Relaxed point defects in Ba3ZrPtS4Se2 (Cc)

Each is one defect in a periodic cell, named by the atoms that it adds and removes. Nearby atoms may have rearranged, and its site needn't be the most stable one. Unless it was free, the lattice is the bulk crystal's, which may come from another functional.

K in place of one Ba atom (Ba17KPt6S24Se12Zr6, charge -1), relaxed in r2SCAN:
66
Lattice="0 12.2922 0 6.723 6.1461 -8.4842 -10.7188 0 -8.4719" pbc="T T T"
Pt -3.604 15.878 -15.654
Ba -4.284 7.796 -14.948
S -1.218 8.295 -14.6
Ba -2.056 11.53 -13.751
Se -2.967 17.349 -13.748
Se 0.827 16.536 -13.058
Se -4.992 10.372 -13.032
Zr -1.647 15.278 -12.606
S -3.668 13.931 -12.235
S -5.858 7.231 -12.001
S -0.03 13.39 -12.008
Ba -0.872 6.925 -11.75
Ba -6.746 13.093 -11.785
Pt 1.764 14.86 -11.45
Pt -4.07 8.696 -11.416
S -7.938 3.834 -10.959
S -2.118 9.975 -10.968
Ba -4.738 4.488 -10.698
Ba 1.072 10.626 -10.713
S -7.495 10.143 -10.364
S 4.118 10.167 -10.354
S -1.675 16.29 -10.363
Se 2.385 13.391 -9.552
Se -9.251 1.088 -9.486
Ba -8.326 6.918 -9.515
Ba 3.346 6.93 -9.527
Se -3.418 7.231 -9.511
Ba -2.461 13.08 -9.484
Se 0.378 8.052 -8.805
Se -5.447 14.207 -8.8
Se 6.186 14.222 -8.806
Zr -7.921 3.165 -8.358
Zr 3.655 15.441 -8.362
Zr -2.066 9.304 -8.35
S 1.713 4.586 -8.073
S -9.956 4.499 -8.005
S -4.11 10.644 -8.019
S -6.326 5.075 -7.756
S -0.474 11.193 -7.768
S 5.333 17.332 -7.774
Ba -1.319 5.298 -7.495
Ba -7.148 11.502 -7.525
Ba 4.435 11.532 -7.515
Pt -4.553 3.588 -7.165
Pt 1.291 9.716 -7.174
S -2.605 2.324 -6.71
S -8.376 8.445 -6.721
S 3.25 8.445 -6.732
Ba -5.169 7.808 -6.478
K 0.608 13.942 -6.497
S -2.111 8.259 -6.129
S 3.676 14.447 -6.139
Se -3.905 5.05 -5.261
Ba 2.852 5.335 -5.301
Se 1.917 11.201 -5.278
Ba -2.936 11.564 -5.291
Se -0.088 4.221 -4.554
Zr -2.52 2.99 -4.112
Zr 3.236 9.14 -4.147
S -4.578 1.659 -3.763
S 1.236 7.77 -3.787
S -0.976 13.38 -3.441
Ba -1.793 6.918 -3.276
Pt 0.82 2.555 -2.92
S -3.005 9.983 -2.515
Ba 0.162 10.63 -2.23

K in place of one Ba atom (Ba17KPt6S24Se12Zr6, charge +1), loosely relaxed in r2SCAN:
66
Lattice="0 12.2922 0 6.723 6.1461 -8.4842 -10.7188 0 -8.4719" pbc="T T T"
Pt -3.69 15.837 -15.721
Ba -4.263 7.8 -14.972
S -1.223 8.258 -14.624
Ba -2.01 11.473 -13.752
Se -3.036 17.261 -13.806
Se -4.938 10.351 -13.011
Se 0.803 16.514 -13.033
Zr -7.405 9.134 -12.588
Zr -1.624 15.227 -12.62
S -3.646 13.889 -12.276
S 0.016 13.283 -12.127
S -5.817 7.222 -11.981
Ba -0.836 6.928 -11.74
Ba -6.658 13.045 -11.696
Pt -4.029 8.68 -11.394
Pt 1.454 14.924 -11.213
S -7.926 3.846 -10.992
S -2.077 9.949 -10.933
Ba -4.719 4.449 -10.736
Ba 1.157 10.578 -10.663
S -1.66 16.272 -10.394
S -7.476 10.162 -10.332
S 2.529 16.587 -10.091
Ba -2.503 13.005 -9.556
Se -9.27 1.137 -9.548
Ba -8.247 6.901 -9.533
Se -3.411 7.212 -9.481
K 3.51 7.221 -9.492
Se 2.461 13.4 -9.51
Se -5.438 14.191 -8.803
Se 0.393 8.005 -8.715
Zr -7.899 3.163 -8.369
Zr -2.052 9.273 -8.325
S 1.688 4.357 -8.153
Zr 3.977 15.329 -8.196
S -9.916 4.53 -8.021
S -4.123 10.632 -8.034
S -6.288 5.05 -7.77
S -0.477 11.186 -7.758
S 5.304 17.383 -7.818
Ba -1.425 5.332 -7.56
Ba 4.491 11.407 -7.525
Ba -7.165 11.51 -7.507
Pt -4.513 3.574 -7.201
Pt 1.303 9.719 -7.138
S -2.568 2.284 -6.768
S -8.435 8.459 -6.768
S 3.264 8.475 -6.682
Ba -5.181 7.816 -6.504
Ba 0.671 13.856 -6.54
S -2.163 8.396 -6.004
S 3.723 14.457 -6.005
Se -3.848 5.054 -5.315
Ba 2.903 5.453 -5.318
Se 1.995 11.208 -5.259
Ba -3.02 11.62 -5.341
Se 0.012 4.188 -4.748
Zr -2.541 2.955 -4.154
S -4.558 1.684 -3.769
S 1.271 7.796 -3.774
S -0.893 13.354 -3.657
Ba -1.689 6.769 -3.37
Pt 0.868 2.556 -3.036
Ba 0.256 10.7 -2.285
S -2.45 4.068 -1.966
Se -0.544 8.044 -0.482

K in place of one Ba atom (Ba17KPt6S24Se12Zr6, atomic moments summing to 0.7 μB), loosely relaxed in r2SCAN:
66
Lattice="0 12.2922 0 6.723 6.1461 -8.4842 -10.7188 0 -8.4719" pbc="T T T"
Pt -3.58 15.921 -15.628
Ba -4.237 7.817 -14.861
Ba -2.272 11.841 -13.893
Se -2.783 5.172 -13.809
Se -5.095 10.379 -13.074
S -1.175 9.322 -12.577
Zr -1.583 15.347 -12.583
S -3.731 14.105 -12.268
S -5.972 7.161 -12.027
S -0.072 13.355 -12.008
Ba -6.74 13.051 -11.826
K -0.564 6.546 -11.537
Pt -4.274 8.69 -11.403
Pt 1.77 14.767 -11.447
S -7.879 3.962 -11.142
S -2.422 10.019 -11.048
Ba 1.127 10.584 -10.836
Ba -4.67 4.535 -10.691
S -7.513 10.12 -10.405
S 4.182 10.088 -10.38
S -1.656 16.186 -10.302
Ba 3.389 6.917 -9.587
Ba -8.278 7.003 -9.553
Se -3.475 7.265 -9.512
Ba -2.534 13.123 -9.536
Se 2.382 13.339 -9.506
Se -9.226 0.967 -9.189
Zr -8.046 3.215 -8.878
Se 0.389 8.094 -8.878
Se -5.62 1.911 -8.703
Se 6.215 14.202 -8.738
Zr 3.705 15.432 -8.409
Zr -2.014 9.234 -8.308
S 1.684 4.504 -8.148
S -4.02 10.657 -8.131
S -9.984 4.391 -7.993
S -0.487 11.201 -7.812
S -6.466 4.897 -7.654
S 5.318 17.348 -7.731
Ba -7.041 11.347 -7.581
Ba 4.389 11.474 -7.574
Ba -1.34 5.333 -7.532
Pt -4.571 3.557 -7.16
Pt 1.267 9.722 -7.219
S -2.563 2.315 -6.777
S 3.229 8.427 -6.776
S -8.346 8.504 -6.752
Ba -5.176 7.667 -6.503
Ba 0.621 13.972 -6.51
S 3.663 14.434 -6.162
S -2.129 8.264 -6.108
Ba 2.792 5.435 -5.432
Se -3.853 5.014 -5.282
Se 1.867 11.197 -5.3
Ba -2.888 11.498 -5.312
Se -0.08 4.253 -4.627
Se -5.804 10.25 -4.629
Zr -2.465 2.937 -4.151
Zr 3.184 9.121 -4.202
S -4.442 1.547 -3.844
S 1.161 7.804 -3.795
S -0.83 13.335 -3.56
Ba -1.788 6.852 -3.266
Pt 0.987 2.471 -2.88
S -2.982 9.892 -2.531
Ba 0.156 10.627 -2.204

K in place of one Ba atom (Ba17KPt6S24Se12Zr6, charge +3), loosely relaxed in r2SCAN:
66
Lattice="0 12.2922 0 6.723 6.1461 -8.4842 -10.7188 0 -8.4719" pbc="T T T"
Pt -3.66 15.835 -15.552
Ba -4.222 7.758 -14.871
S -1.145 8.297 -14.565
Ba -2.016 11.577 -13.794
Se -2.924 17.361 -13.737
Se -4.953 10.44 -13.058
Se 0.911 16.525 -12.996
Zr -1.594 15.296 -12.619
Zr -7.325 9.256 -12.519
S -3.604 13.945 -12.287
S 0.028 13.394 -12.035
S -5.946 7.296 -11.876
Ba -0.892 6.899 -11.715
Ba -6.536 13.071 -11.633
Pt -4.118 8.749 -11.413
Pt 1.766 14.847 -11.371
S -7.882 3.803 -11.003
S -2.115 9.942 -11.02
S 3.656 16.202 -10.875
Ba -4.697 4.495 -10.769
Ba 1.039 10.562 -10.811
S -1.643 16.295 -10.369
S -7.498 10.355 -10.328
Ba -2.364 13.086 -9.566
Se 2.322 13.257 -9.562
Se -9.275 1.202 -9.498
Ba -8.439 6.926 -9.522
Ba 3.344 6.935 -9.452
Se -3.442 7.254 -9.543
Se -5.37 14.186 -8.816
Se 0.43 8.07 -8.698
Se 6.03 14.188 -8.635
Zr 3.495 15.342 -8.551
Zr -2.1 9.326 -8.413
Zr -7.706 3.173 -8.283
S -9.837 4.419 -8.057
S -4.07 10.716 -8.042
S -0.428 11.184 -7.862
S 1.63 4.42 -7.833
S -6.284 5.15 -7.796
Ba 4.639 11.255 -7.735
Ba -1.406 5.357 -7.556
Ba -7.067 11.542 -7.43
S 5.099 17.095 -7.445
Pt -4.58 3.601 -7.19
Pt 1.411 9.844 -7.249
S -2.636 2.325 -6.778
S -8.342 8.504 -6.763
S 3.301 8.504 -6.666
K 0.379 14.018 -6.591
Ba -5.173 7.864 -6.535
S -2.127 8.3 -6.16
S 3.312 13.393 -6.073
Se 2.026 11.498 -5.513
Se -3.935 5.066 -5.31
Ba -2.816 11.464 -5.318
Ba 2.696 5.59 -5.214
Se -0.138 4.166 -4.365
Zr -2.696 2.907 -4.282
S 1.159 8.181 -3.802
S -4.604 1.563 -3.716
S -0.979 13.395 -3.462
Ba -1.835 7.02 -3.347
Pt 0.898 2.497 -2.986
S -2.505 4.125 -2.11
Ba 0.142 10.672 -1.977

K in place of one Ba atom (Ba17KPt6S24Se12Zr6, charge +2, atomic moments summing to 0.7 μB), loosely relaxed in r2SCAN:
66
Lattice="0 12.2922 0 6.723 6.1461 -8.4842 -10.7188 0 -8.4719" pbc="T T T"
Pt -3.669 15.854 -15.587
Ba -4.228 7.761 -14.905
S -1.17 8.292 -14.569
Ba -2.023 11.57 -13.78
Se -2.955 17.356 -13.735
Se -4.967 10.415 -13.045
Se 0.888 16.534 -13.046
Zr -1.613 15.305 -12.618
Zr -7.298 9.179 -12.485
S -3.608 13.93 -12.258
S 0.04 13.425 -12.023
S -5.903 7.217 -11.895
Ba -0.865 6.907 -11.726
Ba -6.501 12.974 -11.495
Pt -4.106 8.714 -11.423
Pt 1.784 14.893 -11.4
S -7.869 3.787 -10.985
S -2.119 9.944 -11.027
Ba 1.055 10.603 -10.799
Ba -4.691 4.472 -10.713
S 4.136 10.192 -10.492
S -1.631 16.304 -10.367
S -7.478 10.202 -10.265
Se -9.274 1.176 -9.485
Ba -8.461 6.912 -9.499
Ba 3.375 7.032 -9.491
Se -3.422 7.243 -9.54
Ba -2.347 13.118 -9.542
Se 2.352 13.336 -9.539
Se 0.421 8.072 -8.761
Zr 3.518 15.494 -8.754
Se -5.365 14.208 -8.741
Se 5.973 14.217 -8.655
Zr -2.09 9.331 -8.417
Zr -7.759 3.184 -8.286
S -4.086 10.709 -8.095
S -9.876 4.441 -8.028
S 1.664 4.494 -7.911
S -0.421 11.186 -7.859
S -6.307 5.148 -7.758
Ba 4.575 11.29 -7.683
S 5.144 17.169 -7.564
Ba -1.374 5.381 -7.542
Ba -7.111 11.526 -7.426
Pt -4.557 3.641 -7.157
Pt 1.369 9.779 -7.207
S -2.604 2.383 -6.762
S -8.379 8.48 -6.742
S 3.284 8.467 -6.652
K 0.418 14.043 -6.662
Ba -5.168 7.865 -6.549
S -2.127 8.332 -6.163
S 3.152 13.201 -5.847
Se 1.928 11.318 -5.359
Ba -2.86 11.577 -5.398
Se -3.897 5.108 -5.277
Ba 2.762 5.527 -5.253
Se -0.074 4.203 -4.437
Zr -2.626 2.949 -4.217
S -4.589 1.606 -3.774
S 1.184 8.088 -3.799
S -0.965 13.396 -3.486
Ba -1.819 6.971 -3.362
Pt 0.891 2.516 -2.974
S -3.057 10.154 -2.551
Ba 0.182 10.673 -2.07
